Relaxed structures from a DFT study of interstitial H in amorphous In-Ga oxide (In:Ga = 1:2)

They can include metastable forms and reference structures, such as a clean host or a free molecule. Learned potentials proposed many of the starting structures, and made any amorphous part.

A periodic cell (Ga48HIn24O108, charge -1), relaxed in HSE06:
181
Lattice="13.0972 0 0 0 13.0972 0 0 0 13.0972" pbc="T T T"
O 9.154 1.303 0.042
O 0.92 6.001 0.224
O 3.063 9.069 0.309
Ga 10.18 11.115 0.268
O 0.498 10.507 0.428
O 8.294 10.791 0.422
Ga 13.022 1.75 0.519
O 11.134 12.708 0.523
Ga 2.668 3.233 0.853
O 3.745 5.919 0.88
In 4.534 0.201 0.96
Ga 8.44 5.997 1.02
O 5.711 11.537 0.998
O 6.725 5.636 1.171
O 12.729 8.131 1.164
O 6.264 1.492 1.367
O 11.508 2.397 1.438
Ga 11.155 4.178 1.358
O 0.692 0.441 1.497
O 3.135 1.611 1.583
O 9.006 7.722 1.65
O 9.413 4.604 1.833
In 10.013 0.971 1.901
Ga 0.106 6.523 1.94
In 1.786 9.148 2.044
In 12.721 11.816 1.979
O 10.852 10.701 2.144
Ga 7.051 10.83 2.05
In 10.919 8.637 2.159
O 12.531 4.853 2.436
O 6.809 9.036 2.448
O 3.27 12.246 2.41
O 2.434 4.125 2.474
Ga 3.124 5.879 2.562
O 1.72 7.091 2.672
Ga 2.076 0.523 2.777
Ga 6.752 2.057 3.008
O 3.589 9.427 3.141
O 8.232 11.822 3.237
O 11.188 12.947 3.215
O 8.536 1.522 3.306
O 11.758 7.191 3.334
O 0.605 10.3 3.271
Ga 8.23 8.166 3.366
O 6.888 3.806 3.486
Ga 8.587 4.522 3.543
O 4.527 6.334 3.655
In 5.206 8.307 3.732
Ga 3.954 11.143 3.687
O 5.769 11.148 3.805
Ga 10.05 11.373 3.772
O 8.536 6.295 3.897
O 0.612 12.81 3.938
O 0.171 2.557 4.04
O 9.628 9.309 3.96
Ga 2.345 3.189 4.126
O 5.882 0.961 4.219
Ga 12.938 4.346 4.191
O 2.663 1.368 4.342
Ga 6.86 12.437 4.438
Ga 12.407 0.971 4.566
O 4.139 3.333 4.598
O 9.76 3.602 4.628
In 5.474 4.829 4.824
Ga 1.077 11.251 4.791
O 1.552 4.718 4.915
O 7.032 8.009 4.85
Ga 9.147 1.868 5.04
Ga 11.251 6.967 5.055
O 2.894 11.389 5.193
Ga 4.292 1.583 5.316
O 10.659 0.97 5.351
O 11.895 5.279 5.389
O 10.62 11.363 5.58
Ga 8.04 6.612 5.786
O 4.889 9.012 5.777
O 7.179 4.996 5.985
O 9.719 7.294 6.036
O 11.997 8.338 6.041
O 2.068 7.842 6.114
O 7.408 12.658 6.142
Ga 10.834 3.952 6.181
In 10.052 9.427 6.213
O 7.915 2.166 6.349
H 11.895 2.854 6.253
O 4.599 0.056 6.424
O 12.88 0.533 6.401
O 4.489 5.793 6.423
O 0.627 10.54 6.4
In 2.465 5.763 6.477
Ga 6.592 9.049 6.495
O 8.07 10.133 6.497
Ga 0.539 8.73 6.585
O 5.365 2.487 6.778
Ga 11.189 12.799 6.791
Ga 6.424 0.989 6.919
Ga 3.536 8.723 6.922
Ga 3.314 11.973 6.959
O 2.438 2.243 7.065
O 9.489 4.634 7.235
O 7.221 7.499 7.344
Ga 7.761 3.78 7.361
Ga 1.09 1.149 7.573
Ga 7.45 11.485 7.677
O 10.348 0.895 7.944
O 3.386 10.317 7.895
O 1.875 12.605 7.938
O 1.555 5.021 8.194
O 6.153 10.199 8.155
In 3.969 2.784 8.296
In 5.538 6.231 8.253
O 3.669 7.541 8.331
O 10.096 9.133 8.321
O 11.757 11.693 8.299
O 11.922 6.06 8.418
O 6.643 0.05 8.509
O 0.625 8.787 8.486
O 11.505 3.609 8.581
In 0.585 11.043 8.576
O 7.145 4.972 8.739
Ga 10.245 5.129 8.832
O 7.917 2.658 8.948
Ga 13.003 4.647 8.874
O 4.279 4.725 8.993
Ga 11.446 1.839 9.1
In 8.296 8.16 9.126
O 8.687 11.733 9.066
In 8.664 0.791 9.243
O 0.199 1.633 9.191
In 11.667 7.914 9.239
Ga 4.796 10.546 9.376
O 4.109 12.311 9.557
O 9.787 6.82 9.686
In 2.281 8.233 9.735
In 10.449 10.79 9.682
Ga 2.678 4.969 9.787
O 6.471 7.449 9.758
O 4.915 1.874 9.858
Ga 7.724 3.997 10.207
Ga 5.647 0.166 10.259
O 2.519 3.203 10.261
O 11.935 9.592 10.433
O 10.266 1.445 10.452
O 9.545 4.463 10.475
O 1.451 11.179 10.488
O 4.122 9.224 10.575
O 0.102 4.158 10.661
O 1.947 6.353 10.663
O 8.611 9.469 10.789
Ga 2.715 12.474 10.761
O 5.899 11.248 10.916
O 7.435 0.401 11.019
Ga 0.872 2.318 10.962
Ga 5.453 7.917 11.116
O 2.29 1.029 11.344
Ga 3.834 2.184 11.343
O 11.92 6.848 11.277
In 7.906 11.411 11.283
Ga 10.193 5.932 11.467
O 10.003 11.883 11.531
O 4.513 6.449 11.571
O 1.344 8.66 11.57
O 6.875 3.687 11.803
O 12.471 1.359 11.912
Ga 10.65 0.643 12.038
Ga 12.955 5.385 12.001
O 5.046 0.832 12.116
In 12.426 8.781 12.291
Ga 1.842 10.339 12.281
O 8.799 6.614 12.406
O 3.233 11.604 12.378
O 6.27 8.76 12.523
In 7.148 1.758 12.605
In 2.661 7.032 12.614
O 4.009 3.464 12.693
In 4.847 10.291 12.682
O 11.29 4.96 12.819
In 8.413 8.677 12.771
In 5.393 5.059 12.892
O 1.098 3.033 12.99
O 10.525 9.305 13.056

A periodic cell (Ga48HIn24O108, charge -1), relaxed in r2SCAN:
181
Lattice="13.0972 0 0 0 13.0972 0 0 0 13.0972" pbc="T T T"
O 10.594 9.405 0.039
O 0.778 6.044 0.204
O 3.128 9.027 0.344
Ga 10.23 11.198 0.344
Ga 13.048 1.895 0.516
O 8.345 10.863 0.475
O 0.656 10.512 0.588
O 11.181 12.768 0.656
In 4.51 0.19 0.805
Ga 2.73 3.418 0.776
O 3.524 5.453 0.885
O 5.756 11.582 0.942
Ga 8.413 6.077 0.98
O 6.675 5.771 1.114
O 12.661 8.159 1.246
O 6.258 1.494 1.304
O 3.176 1.675 1.402
Ga 11.087 4.22 1.357
O 0.669 0.54 1.485
O 11.539 2.458 1.503
O 9.036 7.791 1.655
O 9.33 4.644 1.766
In 10.024 1.035 1.896
Ga 0.066 6.531 1.945
In 12.822 11.825 2.026
In 1.789 9.178 2.08
Ga 7.017 10.857 2.07
In 10.94 8.702 2.333
O 10.929 10.819 2.313
O 3.244 12.245 2.337
O 12.475 4.876 2.446
O 6.748 9.06 2.448
Ga 2.141 0.617 2.589
O 2.336 3.978 2.556
O 1.739 7.074 2.566
Ga 3.019 5.725 2.651
Ga 6.702 2.091 2.95
O 8.499 1.597 3.248
O 3.56 9.45 3.202
Ga 8.167 8.212 3.344
O 8.225 11.841 3.26
O 6.734 3.848 3.414
O 0.611 10.262 3.387
Ga 8.426 4.608 3.459
O 11.781 7.181 3.493
O 10.889 0.126 3.607
O 4.48 6.276 3.607
Ga 3.91 11.188 3.681
O 5.733 11.208 3.75
O 8.373 6.376 3.821
In 5.137 8.271 3.801
Ga 10.024 11.478 3.862
O 0.456 12.794 3.896
O 9.591 9.326 4.008
O 5.857 0.961 4.167
O 2.628 1.284 4.224
O 0.299 2.619 4.227
Ga 12.989 4.411 4.17
Ga 2.251 3.148 4.269
Ga 6.854 12.449 4.429
Ga 12.397 1.049 4.637
O 9.621 3.857 4.565
O 4.099 3.235 4.723
O 1.596 4.895 4.817
Ga 9.205 2.071 4.899
In 5.394 4.816 4.912
O 6.991 8.066 4.874
Ga 1.049 11.315 4.853
Ga 4.233 1.424 5.128
Ga 11.271 6.788 5.196
O 2.888 11.54 5.216
O 10.966 2.01 5.475
O 11.923 5.073 5.518
Ga 7.965 6.605 5.748
O 10.626 11.348 5.663
O 4.874 9.173 5.791
O 7.18 4.965 5.951
O 9.686 7.16 6.077
O 2.119 7.852 6.101
O 11.988 8.172 6.231
In 10.031 9.33 6.207
O 7.317 12.596 6.15
O 8.033 2.038 6.288
Ga 10.864 3.72 6.267
O 12.846 0.357 6.391
O 4.666 6.209 6.359
O 0.585 10.503 6.43
O 4.609 0.214 6.49
In 2.571 5.771 6.53
Ga 6.58 9.062 6.499
O 8.087 10.123 6.505
Ga 0.568 8.681 6.583
H 3.264 4.148 6.835
Ga 6.449 1.018 6.917
O 2.411 2.029 6.947
O 5.731 2.734 6.978
Ga 3.581 8.685 6.961
Ga 3.366 12.005 7.018
Ga 11.332 12.497 6.967
Ga 7.582 3.637 7.303
O 9.451 4.342 7.275
O 7.236 7.521 7.357
Ga 1.076 1.026 7.583
Ga 7.479 11.468 7.7
O 10.365 0.733 7.792
O 11.935 3.267 7.84
O 3.457 10.319 7.907
O 1.877 12.507 7.985
In 3.951 2.899 8.108
O 1.405 5.32 8.284
In 5.591 6.24 8.29
O 10.097 9.162 8.314
O 6.253 10.112 8.266
O 11.629 5.919 8.392
O 3.651 7.539 8.41
O 6.65 0.012 8.494
O 0.643 8.694 8.514
O 11.857 11.593 8.487
Ga 12.872 4.613 8.715
O 7.298 5.017 8.714
Ga 9.812 5.377 8.704
In 0.683 10.9 8.664
Ga 11.497 1.752 8.874
O 7.849 2.588 8.955
O 4.322 4.785 9.14
In 8.197 8.35 9.128
O 8.739 11.723 9.073
In 8.711 0.766 9.185
O 0.188 1.395 9.21
In 11.638 7.856 9.166
Ga 4.825 10.511 9.417
O 4.116 12.28 9.543
O 4.821 1.851 9.683
Ga 2.613 4.959 9.74
O 9.639 6.939 9.705
O 6.482 7.427 9.83
In 2.26 8.108 9.836
In 10.451 10.73 9.811
O 2.407 3.167 10.103
Ga 5.652 0.201 10.185
Ga 7.755 3.958 10.174
O 10.365 1.476 10.307
O 9.591 4.458 10.357
O 12.989 4.031 10.503
O 11.948 9.483 10.465
O 4.134 9.221 10.644
O 1.5 11.12 10.582
O 1.908 6.229 10.818
O 8.688 9.572 10.826
Ga 2.744 12.459 10.779
Ga 0.819 2.266 10.856
O 5.923 11.257 10.926
O 7.48 0.432 10.981
Ga 3.789 2.187 11.179
O 11.926 6.756 11.193
Ga 5.477 7.92 11.191
O 2.265 1.019 11.323
Ga 10.217 5.87 11.429
In 7.913 11.485 11.377
O 10.067 11.97 11.593
O 1.334 8.616 11.662
O 6.938 3.718 11.796
O 4.496 6.534 11.762
O 12.476 1.392 11.944
Ga 12.985 5.243 11.926
Ga 10.689 0.719 11.98
O 5.072 0.858 11.983
In 12.392 8.611 12.305
Ga 1.895 10.301 12.34
O 8.883 6.656 12.392
O 3.275 11.636 12.428
O 4.029 3.438 12.502
O 6.371 8.801 12.534
In 7.168 1.771 12.562
In 2.632 6.957 12.747
In 4.881 10.274 12.686
O 11.285 4.879 12.769
In 8.504 8.731 12.796
O 1.095 3.184 12.924
In 5.402 4.988 12.86
O 9.223 1.375 13.077

A periodic cell (Ga48HIn24O108, charge -1), relaxed in HSE06:
181
Lattice="13.0972 0 0 0 13.0972 0 0 0 13.0972" pbc="T T T"
O 10.586 9.425 0.031
O 0.791 6.023 0.184
O 3.129 9.001 0.325
Ga 10.223 11.205 0.336
Ga 13.046 1.869 0.527
O 8.341 10.872 0.468
O 0.673 10.482 0.6
O 11.177 12.758 0.668
In 4.542 0.198 0.815
Ga 2.735 3.399 0.777
O 3.531 5.47 0.868
O 5.747 11.57 0.946
Ga 8.416 6.094 0.991
O 6.691 5.738 1.094
O 12.59 8.108 1.206
O 6.278 1.493 1.299
O 3.189 1.661 1.4
Ga 11.085 4.223 1.36
O 0.666 0.521 1.51
O 11.537 2.461 1.498
O 9.03 7.81 1.658
O 9.339 4.668 1.778
In 10.037 1.035 1.9
Ga 0.074 6.528 1.919
In 12.842 11.796 2.028
In 1.841 9.175 2.07
Ga 7.011 10.86 2.08
In 10.935 8.699 2.337
O 10.956 10.813 2.333
O 3.266 12.253 2.338
O 2.367 3.988 2.546
O 12.465 4.894 2.45
O 1.742 7.081 2.534
O 6.751 9.068 2.468
Ga 2.159 0.613 2.581
Ga 3.037 5.74 2.624
Ga 6.716 2.095 2.945
O 8.512 1.614 3.238
O 3.598 9.448 3.188
O 8.227 11.84 3.268
O 6.734 3.847 3.414
Ga 8.172 8.222 3.355
O 0.666 10.26 3.364
Ga 8.418 4.616 3.46
O 11.796 7.211 3.508
O 10.864 0.141 3.625
O 4.482 6.284 3.605
Ga 3.923 11.186 3.674
O 5.74 11.226 3.747
O 8.344 6.382 3.81
In 5.153 8.266 3.812
Ga 10.033 11.481 3.865
O 0.423 12.771 3.918
O 9.592 9.333 4.008
O 5.867 0.967 4.158
O 2.631 1.296 4.212
O 0.297 2.62 4.215
Ga 12.983 4.409 4.171
Ga 2.256 3.158 4.252
Ga 6.861 12.457 4.433
Ga 12.396 1.052 4.649
O 9.605 3.867 4.572
O 4.102 3.237 4.72
O 1.588 4.888 4.809
Ga 1.058 11.3 4.845
Ga 9.207 2.08 4.894
In 5.385 4.821 4.91
O 6.997 8.074 4.883
Ga 4.241 1.428 5.115
Ga 11.282 6.805 5.199
O 2.893 11.535 5.2
O 10.964 2.032 5.476
O 11.911 5.078 5.508
Ga 7.962 6.608 5.748
O 10.625 11.343 5.67
O 4.88 9.147 5.796
O 7.166 4.973 5.942
O 9.682 7.179 6.044
O 2.112 7.834 6.136
In 10.019 9.333 6.21
O 7.309 12.596 6.156
O 8.027 2.044 6.274
Ga 10.848 3.736 6.268
O 11.985 8.168 6.265
O 12.834 0.38 6.412
O 4.651 6.193 6.366
O 0.596 10.492 6.42
O 4.607 0.214 6.471
In 2.562 5.75 6.529
Ga 6.584 9.061 6.511
O 8.085 10.127 6.516
Ga 0.566 8.677 6.603
H 3.244 4.126 6.808
Ga 6.454 1.017 6.922
O 2.423 2.022 6.987
O 5.73 2.722 6.983
Ga 3.582 8.681 6.965
Ga 3.365 12.004 6.996
Ga 11.336 12.491 6.973
Ga 7.573 3.64 7.294
O 9.437 4.376 7.271
O 7.239 7.521 7.361
Ga 1.081 1.025 7.598
Ga 7.477 11.472 7.707
O 10.368 0.718 7.805
O 11.894 3.287 7.864
O 3.474 10.33 7.889
O 1.875 12.496 7.964
In 3.963 2.896 8.111
O 1.397 5.297 8.279
In 5.575 6.24 8.29
O 10.08 9.158 8.316
O 6.25 10.124 8.262
O 11.636 5.926 8.418
O 3.668 7.564 8.425
O 6.653 0.017 8.499
O 0.65 8.716 8.527
O 11.859 11.574 8.485
Ga 12.868 4.609 8.728
O 7.245 4.989 8.71
Ga 9.834 5.365 8.716
In 0.688 10.908 8.658
Ga 11.494 1.75 8.874
O 7.874 2.586 8.94
O 4.296 4.782 9.109
In 8.195 8.336 9.134
O 8.739 11.731 9.078
In 8.714 0.766 9.195
O 0.186 1.419 9.213
In 11.617 7.862 9.163
Ga 4.825 10.518 9.413
O 4.116 12.277 9.561
O 4.815 1.853 9.695
Ga 2.6 4.954 9.733
O 9.632 6.932 9.698
O 6.473 7.434 9.818
In 2.264 8.123 9.831
In 10.442 10.729 9.804
O 2.405 3.178 10.149
Ga 5.648 0.203 10.191
Ga 7.738 3.946 10.159
O 10.366 1.471 10.308
O 9.567 4.47 10.363
O 12.998 4.044 10.519
O 11.91 9.464 10.465
O 4.143 9.227 10.642
O 1.496 11.12 10.574
O 1.942 6.259 10.791
O 8.677 9.575 10.821
Ga 2.745 12.448 10.794
Ga 0.824 2.267 10.878
O 5.932 11.261 10.926
O 7.479 0.432 10.986
Ga 3.787 2.184 11.19
O 11.902 6.757 11.199
Ga 5.48 7.923 11.187
O 2.269 1.011 11.316
Ga 10.194 5.879 11.433
In 7.915 11.486 11.365
O 1.317 8.617 11.65
O 10.066 11.972 11.587
O 6.934 3.696 11.783
O 4.519 6.53 11.764
Ga 12.946 5.259 11.927
Ga 10.684 0.719 11.98
O 5.071 0.85 11.99
O 12.471 1.382 11.954
In 12.376 8.611 12.295
Ga 1.892 10.282 12.331
O 8.886 6.681 12.405
O 3.268 11.606 12.425
O 4.045 3.426 12.523
O 6.372 8.809 12.525
In 7.183 1.769 12.561
In 2.639 6.946 12.722
In 4.888 10.279 12.672
O 11.266 4.882 12.771
In 8.506 8.749 12.795
O 1.107 3.138 12.944
In 5.404 4.985 12.855
O 9.228 1.367 13.085

A periodic cell (Ga48HIn24O108, charge -1), relaxed in r2SCAN:
181
Lattice="13.0972 0 0 0 13.0972 0 0 0 13.0972" pbc="T T T"
O 10.616 9.377 0.045
O 0.812 6.13 0.178
Ga 10.262 11.194 0.316
O 3.251 8.791 0.441
O 8.373 10.849 0.442
Ga 13.068 1.948 0.517
O 11.154 12.835 0.547
O 0.622 10.531 0.551
In 4.563 0.243 0.882
Ga 2.726 3.498 0.867
O 3.539 5.392 0.921
O 5.748 11.552 0.948
Ga 8.442 6.062 0.966
O 6.718 5.708 1.17
O 6.219 1.577 1.277
O 12.71 8.182 1.25
O 0.725 0.566 1.43
Ga 11.112 4.162 1.399
O 3.181 1.764 1.469
O 11.569 2.412 1.562
O 9.05 7.76 1.651
In 9.853 1.047 1.833
O 9.354 4.632 1.773
Ga 0.108 6.559 1.963
In 1.875 9.195 2.028
In 12.867 11.871 1.986
Ga 7.02 10.856 2.101
In 10.963 8.715 2.291
O 10.996 10.849 2.256
O 12.505 4.898 2.446
O 6.77 9.043 2.434
O 3.282 12.341 2.359
Ga 2.138 0.687 2.626
O 1.761 7.096 2.633
O 2.353 4.049 2.705
Ga 3.058 5.78 2.674
Ga 6.585 2.04 2.998
O 3.641 9.553 3.175
Ga 8.194 8.196 3.339
O 0.724 10.323 3.325
O 8.309 11.7 3.252
O 6.693 3.803 3.417
Ga 8.375 4.591 3.407
O 10.891 0.17 3.536
O 11.821 7.211 3.477
O 4.539 6.32 3.599
O 8.123 1.156 3.711
Ga 4.032 11.283 3.66
O 5.853 11.328 3.729
O 8.338 6.34 3.834
In 5.174 8.32 3.762
Ga 10.093 11.507 3.793
O 0.476 12.844 3.861
O 9.648 9.26 3.973
O 5.604 0.944 4.12
Ga 12.964 4.449 4.186
O 2.562 1.342 4.297
O 0.256 2.661 4.257
Ga 2.2 3.198 4.409
Ga 7.024 12.636 4.356
Ga 12.332 1.084 4.568
O 9.448 3.738 4.555
Ga 1.154 11.371 4.788
In 5.402 4.814 4.875
O 7.017 8.091 4.876
Ga 9.1 1.973 5.036
O 4.01 3.314 4.979
O 1.518 4.902 5.006
Ga 4.173 1.466 5.173
Ga 11.253 6.846 5.161
O 2.993 11.614 5.202
O 11.796 5.094 5.445
O 10.906 2.027 5.458
O 10.682 11.306 5.58
Ga 7.959 6.598 5.752
O 4.88 9.14 5.787
O 7.101 5.003 6.045
O 2.086 7.949 6.046
O 9.674 7.179 6.059
Ga 10.753 3.751 6.197
O 11.981 8.2 6.231
In 10.016 9.338 6.185
O 7.165 12.605 6.17
O 12.821 0.427 6.336
O 4.52 6.008 6.364
O 0.614 10.592 6.365
O 8.022 2.032 6.491
Ga 6.59 9.089 6.498
O 8.1 10.149 6.532
In 2.496 5.893 6.576
Ga 0.541 8.776 6.559
O 4.518 0.41 6.673
O 2.336 2.371 6.947
Ga 3.536 8.771 6.93
Ga 11.375 12.426 6.89
Ga 6.425 1.038 7.014
Ga 3.425 12.035 7.032
O 5.741 2.772 7.101
O 9.395 4.408 7.277
O 7.207 7.518 7.348
Ga 1.112 1.133 7.418
Ga 7.54 3.653 7.415
O 10.29 0.621 7.625
Ga 7.46 11.495 7.711
O 11.856 3.287 7.77
O 1.909 12.639 7.843
O 3.383 10.355 7.915
In 3.969 2.753 8.196
O 1.408 5.206 8.213
In 5.574 6.225 8.243
O 6.197 10.162 8.219
O 3.605 7.534 8.309
O 10.099 9.135 8.306
O 11.665 5.907 8.392
O 11.89 11.55 8.43
O 0.664 8.773 8.488
O 6.68 0.043 8.593
Ga 11.505 1.648 8.592
In 0.78 11.016 8.592
Ga 12.856 4.556 8.693
Ga 9.875 5.33 8.744
O 4.171 4.765 8.838
O 7.21 4.971 8.837
O 0.199 1.419 9.033
O 7.96 2.593 9.069
In 8.217 8.304 9.133
O 8.717 11.702 9.11
In 8.734 0.734 9.233
In 11.662 7.847 9.169
Ga 4.851 10.528 9.465
O 4.135 12.289 9.523
Ga 2.586 4.933 9.706
O 9.659 6.897 9.708
O 4.912 1.894 9.824
O 6.442 7.454 9.771
In 2.294 8.165 9.805
In 10.466 10.709 9.779
O 10.582 1.222 10.105
O 2.445 3.137 10.058
Ga 5.685 0.199 10.307
Ga 7.758 3.933 10.283
O 9.645 4.415 10.411
O 13.058 3.994 10.484
O 11.922 9.437 10.498
O 1.491 11.316 10.52
O 4.151 9.17 10.619
Ga 0.81 2.183 10.665
O 2.012 6.275 10.753
O 8.684 9.544 10.82
O 5.92 11.246 10.95
Ga 2.922 12.52 10.926
O 7.477 0.465 11.2
O 11.982 6.679 11.193
Ga 5.499 7.868 11.202
O 2.182 1.042 11.307
Ga 3.748 2.151 11.254
In 7.908 11.462 11.406
Ga 10.291 5.856 11.455
H 10 2.773 11.646
O 1.362 8.679 11.628
O 10.103 11.948 11.551
Ga 10.94 0.62 11.839
O 4.598 6.412 11.758
O 4.657 0.55 11.929
O 12.625 1.422 11.899
O 7.051 3.644 11.944
Ga 13.068 5.036 12.067
Ga 1.681 10.422 12.179
In 12.411 8.497 12.301
O 9.803 2.129 12.355
O 8.919 6.631 12.38
O 4.005 3.418 12.531
O 6.379 8.77 12.532
O 3.196 11.454 12.464
In 2.716 6.905 12.713
O 11.326 4.822 12.805
In 8.522 8.721 12.796
In 4.822 10.175 12.781
In 7.716 1.808 12.876
In 5.466 4.877 12.918
O 1.028 3.388 13.073

A periodic cell (Ga48HIn24O108, charge -1), relaxed in HSE06:
181
Lattice="13.0972 0 0 0 13.0972 0 0 0 13.0972" pbc="T T T"
O 10.612 9.4 0.034
O 0.832 6.114 0.169
Ga 10.261 11.206 0.304
O 3.252 8.789 0.413
O 8.376 10.863 0.425
Ga 13.069 1.935 0.519
O 11.152 12.834 0.537
O 0.661 10.51 0.574
In 4.591 0.254 0.889
Ga 2.73 3.503 0.858
O 3.547 5.398 0.909
Ga 8.448 6.081 0.972
O 5.745 11.544 0.955
O 6.734 5.685 1.144
O 12.636 8.135 1.205
O 6.237 1.569 1.289
Ga 11.113 4.17 1.4
O 0.718 0.56 1.454
O 3.189 1.768 1.454
O 11.571 2.422 1.545
O 9.042 7.781 1.65
In 9.865 1.053 1.822
O 9.365 4.657 1.783
Ga 0.113 6.566 1.945
In 1.927 9.205 2.022
In 12.896 11.845 1.991
Ga 7.013 10.865 2.12
In 10.957 8.72 2.292
O 11.018 10.855 2.268
O 3.303 12.357 2.352
O 12.491 4.923 2.453
O 6.771 9.056 2.46
Ga 2.159 0.697 2.607
O 1.769 7.114 2.598
O 2.363 4.071 2.689
Ga 3.071 5.799 2.652
Ga 6.579 2.044 3.014
O 3.68 9.559 3.161
Ga 8.198 8.203 3.348
O 0.77 10.32 3.309
O 8.309 11.701 3.262
O 6.686 3.808 3.42
Ga 8.366 4.596 3.405
O 10.861 0.198 3.55
O 11.843 7.248 3.491
O 4.534 6.33 3.608
O 8.103 1.156 3.734
Ga 4.038 11.292 3.653
O 5.854 11.36 3.727
O 8.309 6.343 3.825
In 5.188 8.318 3.776
Ga 10.098 11.526 3.79
O 0.436 12.819 3.88
O 9.652 9.259 3.969
O 5.592 0.966 4.14
O 0.247 2.665 4.24
Ga 12.949 4.449 4.186
O 2.556 1.355 4.279
Ga 2.199 3.209 4.37
Ga 7.025 12.655 4.365
Ga 12.325 1.089 4.575
O 9.43 3.74 4.557
Ga 1.15 11.36 4.785
In 5.389 4.814 4.878
O 7.022 8.095 4.885
Ga 9.095 1.977 5.04
O 3.996 3.323 4.969
O 1.503 4.891 5.004
Ga 4.154 1.479 5.195
Ga 11.264 6.865 5.161
O 2.987 11.607 5.185
O 11.779 5.1 5.435
O 10.9 2.047 5.464
O 10.678 11.304 5.58
Ga 7.954 6.598 5.75
O 4.885 9.11 5.795
O 7.084 5.008 6.041
O 9.668 7.195 6.027
O 2.078 7.933 6.078
Ga 10.736 3.766 6.198
In 10.004 9.342 6.18
O 7.172 12.606 6.177
O 11.978 8.195 6.264
O 12.811 0.447 6.352
O 4.495 5.977 6.381
O 0.617 10.582 6.359
O 8.012 2.038 6.49
Ga 6.592 9.084 6.511
O 8.097 10.146 6.542
In 2.478 5.879 6.564
Ga 0.538 8.775 6.58
O 4.521 0.378 6.654
Ga 3.539 8.76 6.939
Ga 11.376 12.422 6.891
Ga 6.423 1.027 7.02
O 2.382 2.321 6.976
Ga 3.417 12.021 7.012
O 5.729 2.751 7.105
O 9.381 4.43 7.276
Ga 1.125 1.116 7.429
Ga 7.529 3.651 7.411
O 7.203 7.511 7.354
O 10.296 0.613 7.63
Ga 7.461 11.496 7.715
O 11.825 3.307 7.791
O 1.9 12.61 7.834
O 3.407 10.355 7.901
In 3.985 2.757 8.225
O 1.412 5.183 8.205
In 5.562 6.22 8.249
O 6.2 10.167 8.22
O 3.619 7.541 8.323
O 10.08 9.129 8.301
O 11.67 5.909 8.412
O 11.888 11.536 8.426
O 0.681 8.793 8.501
O 6.685 0.043 8.602
Ga 11.504 1.651 8.583
In 0.77 11.012 8.602
Ga 12.857 4.555 8.702
O 7.17 4.942 8.837
Ga 9.887 5.314 8.751
O 4.172 4.758 8.854
O 0.201 1.442 9.025
O 7.978 2.588 9.063
In 8.213 8.289 9.138
O 8.721 11.712 9.108
In 8.739 0.734 9.238
In 11.629 7.844 9.161
Ga 4.856 10.533 9.463
O 4.133 12.281 9.544
Ga 2.583 4.929 9.704
O 9.651 6.887 9.696
O 4.908 1.881 9.841
O 6.44 7.447 9.769
In 2.302 8.17 9.805
In 10.456 10.705 9.767
O 10.587 1.219 10.096
O 2.448 3.142 10.083
Ga 5.684 0.188 10.321
Ga 7.749 3.918 10.276
O 9.63 4.424 10.416
O 13.073 4.002 10.49
O 11.889 9.415 10.484
O 1.477 11.312 10.526
O 4.161 9.172 10.612
Ga 0.816 2.18 10.666
O 2.043 6.29 10.739
O 8.674 9.547 10.81
O 5.933 11.251 10.947
Ga 2.912 12.507 10.929
O 7.479 0.46 11.213
O 11.968 6.673 11.194
Ga 5.504 7.873 11.199
O 2.187 1.035 11.296
Ga 3.75 2.143 11.268
In 7.917 11.465 11.399
Ga 10.286 5.855 11.461
O 10.111 11.947 11.535
H 9.994 2.765 11.634
O 1.342 8.676 11.612
Ga 10.943 0.619 11.829
O 4.615 6.421 11.773
O 4.656 0.546 11.946
O 12.632 1.416 11.899
O 7.049 3.627 11.937
Ga 13.06 5.03 12.075
Ga 1.689 10.401 12.179
O 9.797 2.118 12.334
In 12.39 8.487 12.278
O 8.939 6.655 12.393
O 3.202 11.429 12.446
O 4.017 3.417 12.537
O 6.386 8.78 12.522
In 2.724 6.9 12.702
O 11.324 4.819 12.804
In 8.531 8.74 12.789
In 4.838 10.182 12.771
In 7.722 1.806 12.88
In 5.473 4.876 12.905
O 1.029 3.376 13.086
